Relaxed surfaces of InSe2Ta2As (P-6m2)

Miller indices refer to the conventional cell with roughly a = 3.4 Å, c = 12.6 Å. A slab's termination, or an adsorbate's site, needn't be the most stable one. Unless it was free, the lattice is the bulk crystal's, which may come from another functional.

A (0001) slab (1 As, 1 In, 2 Se and 2 Ta atoms), relaxed in r2SCAN+rVV10 with the first 3 atoms held:
6
Lattice="3.3959 0 0 -1.698 2.941 0 0 0 24.6938" pbc="T T F"
As 0 0 10.848
Ta 0 1.961 12.564
Se 0 0 14.245
Se 0 0 7.43
Ta 0 1.961 9.112
In 0 0 17.083
